Relaxed crystal structures

AgAsO2 (P21), relaxed in r2SCAN:
{"group": "P2_1", "cell": {"a": 5.631, "b": 4.592, "c": 5.595, "beta": 115.27}, "sites": [["Ag", "2a", 0.3742, 0.634, 0.6662], ["As", "2a", -0.0239, 0.1922, 0.1855], ["O", "2a", 0.0057, 0.0694, -0.1065], ["O", "2a", 0.2835, 0.1395, 0.4272]]}
